Relaxed crystal structures

Rb3NaCoH6 (R-3m), relaxed in r2SCAN:
{"group": "R-3m", "cell": {"a": 11.919, "c": 5.635}, "sites": [["Rb", "9d", 0.5, 0, 0.5], ["Na", "3b", 0, 0, 0.5], ["Co", "3a", 0, 0, 0], ["H", "18h", 0.0624, 0.9376, 0.1587]]}

NaPd2H5 (Cmmm), relaxed in r2SCAN:
{"group": "Cmmm", "cell": {"a": 11.222, "b": 3.666, "c": 3.483}, "sites": [["Na", "2c", 0.5, 0, 0.5], ["Pd", "4g", 0.1549, 0, 0], ["H", "2a", 0, 0, 0], ["H", "4g", 0.3255, 0, 0], ["H", "4h", 0.1516, 0, 0.5]]}

Na2Pd3H8 (Cmmm), relaxed in r2SCAN:
{"group": "Cmmm", "cell": {"a": 18.601, "b": 3.596, "c": 3.512}, "sites": [["Na", "4h", 0.4014, 0, 0.5], ["Pd", "2a", 0, 0, 0], ["Pd", "4g", 0.1907, 0, 0], ["H", "2b", 0.5, 0, 0], ["H", "2d", 0, 0, 0.5], ["H", "4g", 0.097, 0, 0], ["H", "4g", 0.2955, 0, 0], ["H", "4h", 0.1875, 0, 0.5]]}

NaPd3H6 (Cmmm), relaxed in r2SCAN:
{"group": "Cmmm", "cell": {"a": 6.471, "b": 9.171, "c": 2.973}, "sites": [["Na", "2b", 0.5, 0, 0], ["Pd", "2a", 0, 0, 0], ["Pd", "4f", 0.25, 0.25, 0.5], ["H", "4j", 0, 0.3182, 0.5], ["H", "8p", 0.1928, 0.1359, 0]]}

Na2Pd3H9 (P-3m1), relaxed in r2SCAN:
{"group": "P-3m1", "cell": {"a": 4.958, "c": 6.08}, "sites": [["Na", "2d", "1/3", "2/3", 0.6765], ["Pd", "1b", 0, 0, 0.5], ["Pd", "2d", "1/3", "2/3", 0.1653], ["H", "3e", 0.5, 0, 0], ["H", "6i", 0.1663, 0.8337, 0.3312]]}

NaPd2H4 (I41/a), relaxed in r2SCAN:
{"group": "I4_1/a", "origin": 2, "cell": {"a": 5.774, "c": 8.62}, "sites": [["Na", "4b", 0, 0.25, 0.625], ["Pd", "8c", 0, 0, 0], ["H", "16f", 0.256, 0.0857, 0.0842]]}
